Relaxed structures from a DFT study of the gas-phase oxidative addition RhCl(PF3) + N2H4 → Rh(NH2)2Cl(PF3)

They can include metastable forms and fragments. Learned potentials proposed many of the starting structures.

A free molecule (1 Cl, 3 F, 4 H, 2 N, 1 P and 1 Rh atoms, singlet), relaxed in ωB97X-D3(BJ):
12
pbc="F F F"
Rh 0.278 -0.099 -0.665
Cl 1.842 0.255 -2.351
F -2.038 0.745 1.393
P -1.21 -0.468 0.874
F -0.721 -1.045 2.236
F -2.38 -1.454 0.609
N -0.434 1.568 -1.065
H -0.995 2.141 -0.446
H 0.131 2.138 -1.689
N 1.524 -1.194 0.17
H 1.542 -1.434 1.153
H 2.461 -1.152 -0.219

The reactants' complex (1 Cl, 3 F, 4 H, 2 N, 1 P and 1 Rh atoms, triplet), relaxed in ωB97X-D3(BJ):
12
pbc="F F F"
Rh -0.68 -1.044 0.353
Cl -1.584 -0.766 2.494
F 1.047 -0.667 -2.334
P -0.037 -1.583 -1.654
F -1.057 -1.604 -2.839
F 0.656 -2.959 -1.929
N -0.344 1.893 0.947
H 0.139 2.656 1.414
H -1.029 1.511 1.597
N 0.569 0.829 0.666
H 1.11 1.083 -0.153
H 1.21 0.653 1.438
